Relaxed point defects in MgB9N (R-3m)

Each is one defect in a periodic cell, named by the atoms that it adds and removes. Nearby atoms may have rearranged, and its site needn't be the most stable one. Unless it was free, the lattice is the bulk crystal's, which may come from another functional.

Mg in place of one N atom (B72Mg9N7, charge -3), loosely relaxed in r2SCAN:
88
Lattice="-5.4778 -3.1626 6.6625 0 6.3252 6.6625 -5.4778 3.1626 -6.6625" pbc="T T T"
B -6.36 2.653 -5.29
B -4.583 2.653 -5.295
B -5.472 4.192 -5.295
B -7.343 2.086 -4.028
B -3.596 2.076 -4.047
B -5.478 5.335 -4.048
Mg -5.482 3.157 -1.775
B -5.466 1.438 -0.388
B -6.966 4.035 -0.39
B -4.02 4.004 -0.364
B -9.489 0.847 0.332
B -6.904 0.796 0.301
B -4.007 0.768 0.268
B -1.446 0.837 0.326
B -8.241 3.111 0.3
B -2.7 3.09 0.292
B -6.816 5.633 0.268
B -4.151 5.605 0.293
B -5.476 7.817 0.325
N -8.192 1.595 0.648
N -2.74 1.575 0.618
N -5.484 6.327 0.618
Mg -5.549 3.122 0.751
B -4.561 -0.587 1.323
B -5.421 0.917 1.32
B -1.825 4.243 1.337
B -7.395 4.335 1.321
B -3.586 4.255 1.333
B -8.267 5.832 1.323
B -2.715 5.787 1.337
B -6.346 -0.553 1.359
B -9.13 4.269 1.359
B -7.317 -1.1 2.621
B -3.613 -1.093 2.606
B -4.643 3.645 2.625
B -10.089 3.7 2.621
B -0.857 3.694 2.602
B -8.231 6.907 2.605
B -2.705 6.899 2.6
Mg -2.819 1.439 2.733
B -5.223 1.916 2.678
B -6.432 4.008 2.68
Mg -5.643 6.325 2.733
Mg -8.189 1.597 2.771
Mg -5.328 0.017 3.936
B -6.356 2.655 3.904
Mg -2.81 4.703 3.865
Mg -8.131 4.866 3.936
B -4.625 2.589 4.038
B -0.9 2.684 4.032
B -5.549 4.187 4.039
B -3.603 7.365 4.031
B -8.2 -0.589 4.055
B -2.775 -0.569 4.058
B -10.087 2.679 4.053
B -7.357 7.37 4.057
B -8.157 0.586 5.29
B -2.831 0.605 5.299
B -9.047 2.13 5.29
B -7.276 2.124 5.253
B -3.703 2.142 5.32
B -1.946 2.143 5.267
B -5.474 5.21 5.32
B -6.368 6.734 5.299
B -4.594 6.731 5.267
N -5.476 -0.001 6.016
N -8.217 4.746 6.015
N -2.728 4.75 5.961
B -6.735 0.763 6.323
B -8.184 3.274 6.323
B -2.78 3.292 6.317
B -4.017 5.435 6.316
B -1.447 5.489 6.343
B -5.468 -1.484 6.353
B -4.228 0.764 6.355
B -6.93 5.444 6.355
B -9.497 5.494 6.353
B -6.751 2.427 6.962
B -4.217 2.441 6.985
B -5.472 4.615 6.984
N -5.489 3.156 7.35
Mg -5.476 3.165 9.43
B -5.48 1.019 10.723
B -7.334 4.231 10.722
B -3.614 4.238 10.717
B -5.471 2.148 11.979
B -6.352 3.674 11.98
B -4.59 3.675 11.978

Mg in place of one N atom (B72Mg9N7, charge -2, atomic moments summing to 0.7 μB), loosely relaxed in r2SCAN:
88
Lattice="-5.4778 -3.1626 6.6625 0 6.3252 6.6625 -5.4778 3.1626 -6.6625" pbc="T T T"
B -6.368 2.648 -5.294
B -4.594 2.649 -5.3
B -5.48 4.185 -5.3
B -3.602 2.088 -4.052
B -5.471 5.324 -4.054
B -7.348 2.084 -4.032
Mg -5.4 3.214 -1.908
B -5.533 1.463 -0.384
B -6.979 3.96 -0.387
B -4.007 4.007 -0.365
B -9.507 0.836 0.329
B -6.944 0.789 0.315
B -4.013 0.798 0.267
B -1.455 0.835 0.322
B -8.268 3.08 0.313
B -2.695 3.097 0.298
B -6.794 5.611 0.267
B -4.144 5.602 0.298
B -5.482 7.808 0.321
N -2.747 1.585 0.616
N -5.479 6.314 0.615
N -8.217 1.581 0.657
Mg -5.5 3.152 0.795
B -4.568 -0.56 1.317
B -5.441 0.941 1.335
B -1.816 4.247 1.345
B -7.385 4.305 1.335
B -3.57 4.263 1.345
B -8.248 5.813 1.317
B -2.708 5.792 1.345
B -6.352 -0.547 1.359
B -9.128 4.261 1.359
B -7.325 -1.092 2.62
B -3.615 -1.089 2.592
B -10.086 3.69 2.621
B -4.623 3.657 2.649
B -0.856 3.679 2.609
B -8.228 6.903 2.591
B -2.719 6.908 2.606
Mg -2.821 1.431 2.728
B -5.232 1.926 2.695
B -6.429 3.995 2.697
Mg -5.652 6.328 2.726
Mg -8.166 1.61 2.778
Mg -5.33 0.004 3.942
B -6.338 2.666 3.93
Mg -2.789 4.714 3.869
Mg -8.144 4.87 3.94
B -4.605 2.59 4.046
B -0.879 2.659 4.035
B -5.539 4.205 4.046
B -3.613 7.397 4.034
B -8.194 -0.573 4.052
B -2.786 -0.586 4.051
B -10.07 2.676 4.05
B -7.378 7.369 4.05
B -8.143 0.596 5.292
B -2.836 0.571 5.292
B -9.033 2.133 5.291
B -7.263 2.131 5.265
B -3.676 2.119 5.317
B -1.914 2.108 5.266
B -5.48 5.246 5.317
B -6.4 6.749 5.292
B -4.607 6.777 5.266
N -5.477 -0.004 6.019
N -8.219 4.747 6.018
N -2.737 4.745 5.964
B -5.477 -1.489 6.35
B -6.728 0.766 6.328
B -8.18 3.277 6.328
B -2.768 3.275 6.315
B -9.506 5.488 6.349
B -4.025 5.453 6.314
B -1.455 5.484 6.342
B -4.23 0.754 6.358
B -6.939 5.449 6.357
B -6.739 2.434 6.968
B -4.204 2.436 6.981
B -5.471 4.63 6.98
N -5.472 3.167 7.341
Mg -5.5 3.15 9.424
B -5.48 1.006 10.727
B -7.345 4.238 10.725
B -3.633 4.227 10.698
B -5.48 2.141 11.977
B -6.362 3.67 11.977
B -4.6 3.669 11.97

B in place of one Mg atom (B73Mg7N8, charge -1), loosely relaxed in r2SCAN:
88
Lattice="-5.4778 -3.1626 6.6625 0 6.3252 6.6625 -5.4778 3.1626 -6.6625" pbc="T T T"
B -6.367 2.646 -5.292
B -4.587 2.639 -5.295
B -5.485 4.193 -5.295
B -3.58 2.027 -4.054
B -5.51 5.371 -4.056
B -7.37 2.069 -4.049
B -5.264 3.283 -2.107
N -5.468 3.166 -0.653
B -5.474 1.631 -0.322
B -6.8 3.929 -0.322
B -4.149 3.928 -0.291
B -9.506 0.836 0.31
B -6.941 0.832 0.327
B -4.014 0.831 0.315
B -1.449 0.833 0.315
B -8.226 3.057 0.326
B -2.727 3.06 0.32
B -6.764 5.593 0.317
B -4.189 5.595 0.32
B -5.478 7.813 0.314
N -8.222 1.576 0.669
N -2.735 1.579 0.655
N -5.477 6.326 0.656
B -6.358 -0.514 1.345
B -4.593 -0.517 1.34
B -5.474 1.024 1.347
B -9.101 4.235 1.345
B -7.328 4.232 1.347
B -1.847 4.241 1.326
B -8.221 5.766 1.341
B -2.726 5.767 1.325
B -3.612 4.239 1.359
B -7.32 -1.102 2.603
B -3.636 -1.099 2.606
B -5.471 2.167 2.587
B -10.09 3.697 2.603
B -6.335 3.664 2.588
B -4.597 3.669 2.601
B -0.87 3.731 2.596
B -8.246 6.888 2.603
B -2.681 6.866 2.595
Mg -8.728 1.284 2.73
Mg -2.447 1.404 2.737
Mg -5.484 6.663 2.738
Mg -5.482 0.075 3.888
Mg -8.152 4.7 3.887
Mg -2.756 4.732 3.898
B -6.353 2.655 4.017
B -4.598 2.656 4.03
B -0.874 2.716 4.05
B -5.473 4.173 4.032
B -8.195 -0.642 4.066
B -2.754 -0.606 4.058
B -10.129 2.708 4.065
B -7.378 7.402 4.056
B -3.56 7.369 4.05
B -8.213 0.538 5.293
B -2.743 0.55 5.296
B -9.115 2.102 5.293
B -7.337 2.086 5.271
B -3.628 2.09 5.296
B -1.858 2.104 5.292
B -5.481 5.297 5.295
B -6.371 6.833 5.297
B -4.584 6.824 5.29
N -5.476 -0.003 5.989
N -8.217 4.744 5.989
N -2.737 4.743 5.996
B -5.477 -1.488 6.341
B -6.757 0.743 6.32
B -4.194 0.742 6.331
B -8.21 3.261 6.32
B -2.741 3.26 6.331
B -9.502 5.487 6.34
B -6.931 5.482 6.332
B -4.024 5.481 6.329
B -1.451 5.484 6.345
B -6.76 2.42 6.951
B -4.194 2.417 6.97
B -5.48 4.644 6.97
N -5.479 3.16 7.296
Mg -5.464 3.167 9.391
B -5.494 1.066 10.698
B -7.299 4.193 10.697
B -3.638 4.222 10.71
B -5.476 2.149 11.978
B -6.353 3.666 11.978
B -4.599 3.668 11.971

B in place of one N atom (B73Mg8N7, charge +4), loosely relaxed in r2SCAN:
88
Lattice="-5.4778 -3.1626 6.6625 0 6.3252 6.6625 -5.4778 3.1626 -6.6625" pbc="T T T"
B -4.598 2.649 -5.317
B -6.364 2.65 -5.318
B -5.482 4.181 -5.317
B -7.349 2.082 -4.074
B -3.614 2.083 -4.069
B -5.48 5.315 -4.07
Mg -5.488 3.155 -2.879
B -5.489 1.697 -0.285
B -6.764 3.889 -0.284
B -4.165 3.917 -0.283
B -9.513 0.833 0.313
B -6.988 0.825 0.321
B -3.977 0.838 0.315
B -1.45 0.834 0.313
B -8.258 3.025 0.321
B -2.71 3.034 0.322
B -6.741 5.619 0.318
B -4.206 5.619 0.324
B -5.481 7.812 0.313
N -8.231 1.573 0.669
N -2.735 1.581 0.662
N -5.476 6.327 0.662
B -5.54 3.094 1.155
B -6.383 -0.496 1.345
B -4.584 -0.494 1.345
B -5.49 1.069 1.34
B -9.101 4.209 1.347
B -7.301 4.198 1.34
B -3.649 4.215 1.339
B -1.854 4.217 1.345
B -8.199 5.765 1.348
B -2.753 5.773 1.346
B -7.354 -1.073 2.592
B -3.61 -1.073 2.595
B -10.085 3.654 2.593
B -4.589 3.672 2.643
B -0.875 3.653 2.597
B -8.212 6.898 2.594
B -2.75 6.902 2.595
Mg -8.363 1.497 2.744
Mg -2.606 1.504 2.74
B -5.485 2.124 2.675
B -6.378 3.67 2.667
Mg -5.479 6.476 2.739
B -8.221 -0.588 4.04
B -2.735 -0.589 4.038
Mg -5.482 -0.222 3.968
B -10.098 2.659 4.04
B -0.858 2.657 4.043
Mg -8.407 4.847 3.965
Mg -2.571 4.839 3.955
B -7.355 7.415 4.038
B -3.604 7.416 4.042
B -6.367 2.65 4.07
B -4.582 2.652 4.059
B -5.473 4.194 4.054
B -8.245 0.52 5.298
B -2.705 0.512 5.302
B -9.15 2.083 5.299
B -7.371 2.069 5.294
B -3.581 2.063 5.295
B -1.797 2.076 5.302
B -5.482 5.356 5.291
B -6.385 6.892 5.303
B -4.577 6.894 5.301
N -5.477 0 6.013
N -8.217 4.743 6.012
N -2.738 4.744 6.009
B -5.477 -1.483 6.345
B -6.759 0.733 6.326
B -4.196 0.729 6.327
B -8.223 3.266 6.328
B -2.731 3.263 6.331
B -9.501 5.485 6.344
B -6.944 5.489 6.325
B -4.017 5.489 6.327
B -1.456 5.484 6.341
B -6.77 2.417 6.965
B -4.179 2.411 6.969
B -5.479 4.663 6.967
N -5.473 3.166 7.273
Mg -5.484 3.155 9.364
B -5.478 1.005 10.708
B -7.344 4.239 10.705
B -3.615 4.238 10.705
B -5.477 2.137 11.965
B -6.364 3.674 11.965
B -4.594 3.672 11.964

B in place of one N atom (B73Mg8N7, charge -4), relaxed in r2SCAN:
88
Lattice="-5.4778 -3.1626 6.6625 0 6.3252 6.6625 -5.4778 3.1626 -6.6625" pbc="T T T"
B -6.375 2.645 -5.274
B -4.591 2.644 -5.27
B -5.484 4.19 -5.271
B -7.374 2.067 -4.014
B -3.606 2.067 -4.005
B -5.493 5.331 -4.007
Mg -5.597 3.092 -2.801
B -5.473 3.165 -0.643
B -5.481 1.595 -0.348
B -6.836 3.943 -0.348
B -4.119 3.945 -0.303
B -6.914 0.824 0.324
B -4.033 0.809 0.307
B -1.454 0.842 0.348
B -8.22 3.087 0.323
B -2.721 3.085 0.34
B -6.793 5.59 0.307
B -4.167 5.586 0.339
B -5.476 7.806 0.348
B -9.495 0.842 0.355
N -8.207 1.586 0.678
N -2.747 1.579 0.661
N -5.483 6.319 0.661
B -5.469 1.001 1.338
B -7.345 4.251 1.338
B -6.358 -0.518 1.381
B -4.592 -0.535 1.366
B -9.104 4.24 1.382
B -1.824 4.25 1.368
B -3.587 4.253 1.38
B -8.235 5.778 1.365
B -2.711 5.783 1.367
B -7.33 -1.07 2.647
B -3.642 -1.034 2.646
B -5.432 2.125 2.601
B -10.069 3.672 2.648
B -6.355 3.72 2.603
B -4.603 3.668 2.621
B -0.848 3.721 2.629
B -8.192 6.85 2.644
B -2.681 6.893 2.626
Mg -5.668 6.194 2.75
Mg -8.269 1.549 2.801
Mg -2.944 1.478 2.751
Mg -5.302 0.127 3.938
Mg -2.734 4.747 3.895
Mg -8.02 4.833 3.938
B -2.833 -0.527 4.048
B -4.624 2.611 4.042
B -6.358 2.653 4.018
B -5.528 4.174 4.044
B -7.348 7.295 4.046
B -8.215 -0.6 4.1
B -10.103 2.668 4.098
B -0.91 2.703 4.057
B -3.59 7.347 4.058
B -8.184 0.569 5.342
B -2.79 0.582 5.319
B -9.075 2.112 5.341
B -7.31 2.104 5.309
B -3.673 2.11 5.33
B -1.913 2.125 5.302
B -5.486 5.25 5.33
B -6.367 6.778 5.318
B -4.593 6.767 5.302
N -5.475 -0.002 6.032
N -8.216 4.745 6.032
N -2.737 4.744 6.01
B -5.477 -1.485 6.376
B -6.748 0.753 6.358
B -4.206 0.75 6.375
B -8.2 3.266 6.358
B -2.764 3.266 6.356
B -9.502 5.485 6.376
B -6.93 5.469 6.374
B -4.031 5.46 6.355
B -1.452 5.485 6.369
B -6.75 2.428 6.998
B -4.199 2.429 7.009
B -5.473 4.635 7.008
N -5.477 3.162 7.362
Mg -5.435 3.186 9.454
B -5.479 1.037 10.736
B -7.317 4.221 10.733
B -3.61 4.239 10.739
B -5.47 2.146 12.007
B -6.352 3.675 12.007
B -4.587 3.675 12.003

B in place of one N atom (B73Mg8N7, charge +3, atomic moments summing to 0.7 μB), loosely relaxed in r2SCAN:
88
Lattice="-5.4778 -3.1626 6.6625 0 6.3252 6.6625 -5.4778 3.1626 -6.6625" pbc="T T T"
B -6.371 2.646 -5.306
B -4.603 2.646 -5.314
B -5.487 4.178 -5.314
B -7.353 2.08 -4.058
B -3.61 2.098 -4.061
B -5.466 5.311 -4.063
Mg -5.469 3.169 -2.818
B -5.588 1.674 -0.306
B -6.818 3.811 -0.296
B -4.127 3.94 -0.153
B -9.525 0.825 0.316
B -7.006 0.801 0.327
B -3.99 0.85 0.296
B -1.461 0.831 0.324
B -8.286 3.02 0.33
B -6.737 5.604 0.3
B -5.488 7.804 0.324
B -2.683 3.065 0.365
B -4.165 5.629 0.365
N -8.25 1.562 0.677
N -2.743 1.592 0.67
N -5.47 6.315 0.671
B -5.473 3.146 0.855
B -4.587 -0.485 1.329
B -5.497 1.055 1.322
B -7.32 4.203 1.33
B -8.196 5.76 1.33
B -6.381 -0.508 1.352
B -9.111 4.217 1.353
B -3.543 4.28 1.43
B -1.79 4.253 1.361
B -2.689 5.811 1.36
B -3.617 -1.076 2.583
B -7.349 -1.047 2.624
B -5.466 2.16 2.592
B -10.06 3.646 2.625
B -6.346 3.678 2.599
B -0.837 3.664 2.61
B -8.222 6.895 2.58
B -2.721 6.931 2.606
Mg -2.636 1.508 2.748
B -4.548 3.7 2.65
Mg -5.49 6.446 2.747
Mg -8.326 1.518 2.756
Mg -5.474 -0.134 3.947
Mg -8.332 4.814 3.946
Mg -2.602 4.822 3.928
B -2.762 -0.606 4.042
B -6.365 2.648 4.016
B -4.596 2.645 4.033
B -0.856 2.637 4.04
B -5.483 4.182 4.036
B -7.383 7.396 4.038
B -3.619 7.425 4.038
B -8.234 -0.575 4.075
B -10.091 2.641 4.073
B -8.255 0.528 5.347
B -2.741 0.495 5.308
B -1.804 2.043 5.293
B -9.146 2.07 5.347
B -7.366 2.07 5.285
B -3.594 2.051 5.284
B -5.496 5.345 5.283
B -6.419 6.861 5.304
B -4.609 6.9 5.29
N -5.485 -0.008 6.005
N -8.227 4.739 6.005
N -2.746 4.739 5.99
B -5.487 -1.49 6.342
B -6.749 0.745 6.334
B -4.212 0.724 6.338
B -8.207 3.268 6.334
B -2.734 3.252 6.313
B -9.511 5.479 6.342
B -6.956 5.476 6.336
B -4.028 5.493 6.311
B -1.466 5.477 6.348
B -6.739 2.434 6.957
B -4.179 2.407 6.96
B -5.482 4.666 6.961
N -5.452 3.178 7.272
Mg -5.504 3.144 9.367
B -5.475 0.988 10.733
B -7.357 4.25 10.73
B -3.641 4.223 10.692
B -5.489 2.129 11.976
B -6.377 3.667 11.976
B -4.609 3.663 11.963

B in place of one N atom (B73Mg8N7, charge -1, atomic moments summing to 0.5 μB), loosely relaxed in r2SCAN:
88
Lattice="-5.4778 -3.1626 6.6625 0 6.3252 6.6625 -5.4778 3.1626 -6.6625" pbc="T T T"
B -6.368 2.648 -5.285
B -4.592 2.648 -5.285
B -5.48 4.187 -5.285
B -7.359 2.076 -4.031
B -3.605 2.076 -4.023
B -5.482 5.327 -4.025
Mg -5.508 3.144 -2.745
B -5.479 3.161 -0.545
B -5.476 1.577 -0.327
B -6.849 3.955 -0.326
B -4.109 3.952 -0.316
B -9.498 0.84 0.341
B -6.932 0.81 0.329
B -4.025 0.808 0.327
B -1.461 0.839 0.344
B -8.241 3.078 0.328
B -2.719 3.079 0.331
B -6.79 5.597 0.326
B -4.17 5.593 0.331
B -5.481 7.802 0.344
N -8.214 1.582 0.664
N -2.746 1.581 0.664
N -5.481 6.318 0.665
B -6.367 -0.53 1.372
B -4.593 -0.534 1.37
B -5.478 0.994 1.352
B -9.119 4.238 1.372
B -7.356 4.247 1.352
B -3.597 4.248 1.36
B -1.834 4.241 1.369
B -8.237 5.777 1.37
B -2.721 5.779 1.369
B -7.34 -1.088 2.63
B -3.623 -1.093 2.631
B -5.479 2.153 2.594
B -10.09 3.674 2.63
B -6.352 3.665 2.596
B -4.603 3.667 2.601
B -0.864 3.681 2.63
B -8.235 6.896 2.629
B -2.722 6.899 2.628
Mg -8.237 1.568 2.755
Mg -2.753 1.591 2.754
Mg -5.474 6.305 2.754
Mg -5.483 0.025 3.93
Mg -8.197 4.727 3.93
Mg -2.739 4.742 3.929
B -6.347 2.659 4.047
B -8.204 -0.58 4.082
B -2.757 -0.577 4.075
B -10.081 2.67 4.079
B -4.617 2.661 4.051
B -0.882 2.673 4.076
B -5.48 4.156 4.053
B -7.355 7.386 4.073
B -3.603 7.385 4.076
B -8.181 0.574 5.327
B -2.781 0.576 5.324
B -9.069 2.113 5.327
B -7.307 2.105 5.318
B -3.659 2.107 5.324
B -1.896 2.117 5.32
B -5.481 5.263 5.324
B -6.368 6.789 5.323
B -4.591 6.785 5.32
N -5.479 -0.003 6.019
N -8.219 4.743 6.019
N -2.739 4.743 6.018
B -5.478 -1.484 6.364
B -6.746 0.75 6.359
B -4.213 0.746 6.363
B -8.2 3.269 6.359
B -2.756 3.27 6.359
B -9.501 5.484 6.363
B -6.937 5.465 6.362
B -4.023 5.465 6.359
B -1.458 5.482 6.365
B -6.751 2.427 7
B -4.208 2.423 7.005
B -5.483 4.631 7.005
N -5.48 3.161 7.356
Mg -5.477 3.162 9.431
B -5.479 1.01 10.742
B -7.341 4.235 10.74
B -3.616 4.236 10.744
B -5.479 2.14 11.999
B -6.362 3.671 11.999
B -4.597 3.67 11.997

B in place of one N atom (B73Mg8N7, charge -3, atomic moments summing to 0.4 μB), relaxed in r2SCAN:
88
Lattice="-5.4778 -3.1626 6.6625 0 6.3252 6.6625 -5.4778 3.1626 -6.6625" pbc="T T T"
B -6.369 2.647 -5.278
B -4.589 2.646 -5.275
B -5.481 4.191 -5.275
B -7.368 2.071 -4.023
B -3.61 2.07 -4.006
B -5.492 5.329 -4.01
Mg -5.532 3.141 -2.794
B -5.473 3.163 -0.624
B -5.476 1.593 -0.346
B -6.834 3.947 -0.347
B -4.117 3.946 -0.299
B -9.495 0.843 0.349
B -6.917 0.821 0.327
B -4.029 0.808 0.313
B -1.456 0.842 0.347
B -8.225 3.085 0.325
B -2.72 3.083 0.341
B -6.791 5.592 0.313
B -4.167 5.587 0.341
B -5.475 7.804 0.346
N -8.209 1.585 0.674
N -2.746 1.579 0.667
N -5.482 6.318 0.668
B -5.469 1.001 1.339
B -7.344 4.249 1.339
B -6.361 -0.52 1.381
B -4.592 -0.535 1.365
B -9.107 4.237 1.381
B -3.583 4.254 1.38
B -1.823 4.251 1.367
B -8.235 5.777 1.365
B -2.709 5.784 1.367
B -7.337 -1.07 2.645
B -3.632 -1.075 2.633
B -5.456 2.143 2.592
B -10.071 3.668 2.647
B -6.348 3.691 2.594
B -4.598 3.669 2.618
B -0.849 3.722 2.629
B -8.222 6.879 2.631
B -2.682 6.892 2.627
Mg -8.302 1.53 2.791
Mg -2.868 1.528 2.767
Mg -5.581 6.244 2.768
Mg -5.375 0.086 3.924
Mg -8.084 4.791 3.923
Mg -2.695 4.769 3.904
B -6.359 2.652 4.024
B -8.222 -0.597 4.099
B -2.789 -0.566 4.066
B -4.628 2.636 4.051
B -10.105 2.662 4.097
B -0.91 2.701 4.057
B -5.507 4.16 4.052
B -3.592 7.35 4.059
B -7.36 7.353 4.064
B -8.186 0.568 5.343
B -2.786 0.577 5.321
B -9.078 2.11 5.342
B -7.314 2.101 5.31
B -3.67 2.106 5.329
B -1.909 2.124 5.304
B -5.488 5.254 5.328
B -6.37 6.784 5.321
B -4.592 6.77 5.304
N -5.477 -0.003 6.024
N -8.217 4.744 6.024
N -2.737 4.744 6.012
B -5.478 -1.484 6.373
B -4.207 0.747 6.37
B -6.747 0.752 6.358
B -8.2 3.266 6.357
B -2.76 3.267 6.355
B -9.501 5.484 6.372
B -6.933 5.469 6.37
B -4.028 5.461 6.354
B -1.453 5.484 6.37
B -6.75 2.428 6.994
B -4.203 2.425 7.009
B -5.479 4.633 7.009
N -5.478 3.161 7.359
Mg -5.499 3.149 9.444
B -5.484 1.034 10.737
B -7.322 4.219 10.734
B -3.62 4.233 10.738
B -5.473 2.144 12.007
B -6.357 3.672 12.006
B -4.594 3.672 12.002

N in place of one Mg atom (B72Mg7N9, charge +1), loosely relaxed in r2SCAN:
88
Lattice="-5.4778 -3.1626 6.6625 0 6.3252 6.6625 -5.4778 3.1626 -6.6625" pbc="T T T"
B -6.263 2.601 -5.435
B -4.542 2.624 -5.33
B -5.45 4.172 -5.313
B -7.279 2.056 -4.302
B -3.585 2.051 -4.057
B -5.47 5.311 -4.045
N -5.481 3.158 -0.464
B -5.458 1.69 -0.316
B -6.741 3.898 -0.283
B -4.183 3.892 -0.339
B -5.413 7.793 0.25
B -9.47 0.833 0.309
B -3.978 0.829 0.314
B -1.408 0.826 0.295
B -2.709 3.047 0.279
B -6.731 5.6 0.327
B -4.169 5.58 0.309
B -6.922 0.838 0.353
B -8.221 3.071 0.429
N -2.697 1.574 0.581
N -5.436 6.32 0.632
N -8.197 1.577 0.692
B -6.345 -0.513 1.345
B -4.569 -0.521 1.344
B -1.828 4.216 1.337
B -2.715 5.755 1.342
B -5.443 1.022 1.382
B -3.594 4.217 1.354
B -9.076 4.263 1.427
B -7.301 4.251 1.421
B -8.162 5.792 1.378
B -7.321 -1.105 2.588
B -3.615 -1.087 2.612
Mg -2.608 1.918 2.628
B -5.449 2.147 2.634
B -10.086 3.671 2.63
B -6.312 3.668 2.641
B -4.556 3.662 2.624
B -0.856 3.661 2.616
B -8.116 6.897 2.64
B -2.697 6.876 2.605
Mg -8.614 1.34 2.732
Mg -5.399 6.476 2.725
N -2.427 -0.025 3.055
Mg -8.229 4.58 3.903
Mg -2.712 4.798 3.942
B -8.2 -0.61 4.043
Mg -5.655 0.07 3.967
B -10.105 2.65 4.067
B -6.32 2.655 4.058
B -4.562 2.651 4.072
B -0.848 2.654 4.079
B -5.433 4.182 4.054
B -7.41 7.245 4.11
B -3.573 7.402 4.055
B -2.876 -0.557 4.308
B -8.195 0.544 5.281
B -9.096 2.089 5.296
B -7.315 2.077 5.302
B -1.828 2.084 5.331
B -5.442 5.313 5.307
B -4.56 6.849 5.303
B -6.345 6.864 5.329
B -3.597 2.089 5.356
B -2.784 0.539 5.489
N -5.448 0.005 6.042
N -8.176 4.731 5.994
N -2.705 4.743 6.004
B -5.436 -1.487 6.34
B -6.735 0.739 6.339
B -8.182 3.255 6.338
B -9.452 5.478 6.312
B -6.912 5.489 6.334
B -3.985 5.487 6.34
B -1.403 5.477 6.288
B -4.197 0.76 6.446
B -2.704 3.265 6.357
B -6.739 2.416 6.984
B -4.165 2.442 7.03
B -5.456 4.649 6.981
N -5.45 3.177 7.319
Mg -5.559 3.094 9.422
B -5.466 1.011 10.707
B -7.3 4.225 10.696
B -3.6 4.248 10.719
B -5.43 2.14 11.928
B -6.316 3.673 11.946
B -4.56 3.662 11.957

N in place of one Mg atom (B72Mg7N9, charge +3), loosely relaxed in r2SCAN:
88
Lattice="-5.4778 -3.1626 6.6625 0 6.3252 6.6625 -5.4778 3.1626 -6.6625" pbc="T T T"
B -5.434 4.278 -5.304
B -4.572 2.699 -5.242
B -6.367 2.835 -5.238
B -3.596 2.092 -4.015
B -5.483 5.373 -4.029
N -5.472 3.163 -0.467
B -5.461 1.699 -0.312
B -6.734 3.895 -0.312
B -4.193 3.916 -0.336
B -6.921 0.842 0.345
B -9.478 0.866 0.332
B -3.987 0.851 0.314
B -1.453 0.903 0.285
B -8.22 3.049 0.347
B -2.719 3.083 0.302
B -6.743 5.595 0.322
B -4.182 5.609 0.317
B -5.47 7.794 0.385
N -2.725 1.616 0.626
N -8.191 1.58 0.674
N -5.469 6.332 0.679
B -4.543 -0.505 1.343
B -1.84 4.248 1.349
B -8.201 5.716 1.336
B -2.73 5.785 1.349
B -6.336 -0.507 1.365
B -5.443 1.022 1.391
B -9.104 4.206 1.354
B -7.317 4.214 1.385
B -3.607 4.249 1.367
B -7.256 7.902 2.196
B -3.535 -1.116 2.546
B -7.33 -1.086 2.603
B -5.45 2.152 2.628
B -10.094 3.708 2.627
B -6.332 3.658 2.626
B -4.567 3.677 2.621
B -0.867 3.714 2.634
B -2.718 6.905 2.616
Mg -8.569 1.377 2.739
Mg -2.597 1.826 2.701
B -8.223 6.718 2.666
N -2.023 -0.287 2.756
Mg -5.185 6.201 2.758
Mg -5.707 0.11 3.947
B -4.564 2.652 4.049
Mg -8.23 4.447 3.969
Mg -2.665 4.771 3.963
B -8.206 -0.594 4.075
B -10.106 2.684 4.072
B -6.331 2.659 4.056
B -0.848 2.683 4.078
B -5.442 4.172 4.059
B -7.377 7.187 4.091
B -3.574 7.417 4.071
B -2.646 -0.57 4.151
B -8.205 0.56 5.302
B -9.109 2.121 5.306
B -7.338 2.105 5.307
B -3.591 2.083 5.309
B -1.809 2.103 5.318
B -5.447 5.31 5.313
B -6.328 6.85 5.324
B -4.547 6.856 5.311
B -2.728 0.548 5.355
N -5.468 0.026 6.002
N -8.214 4.768 6.046
N -2.723 4.751 6.036
B -5.457 -1.444 6.338
B -6.744 0.765 6.348
B -2.716 3.261 6.347
B -4.002 5.496 6.347
B -4.187 0.738 6.356
B -8.206 3.283 6.357
B -9.477 5.519 6.389
B -6.923 5.491 6.358
B -1.491 5.533 6.352
B -6.749 2.437 6.983
B -4.177 2.423 6.982
B -5.448 4.649 6.985
N -5.444 3.176 7.291
Mg -5.639 3.067 9.374
B -7.308 4.24 10.708
B -3.577 4.292 10.695
B -5.48 1.04 10.759
B -5.481 2.157 12.029
B -6.331 3.709 11.967
B -4.578 3.716 11.981
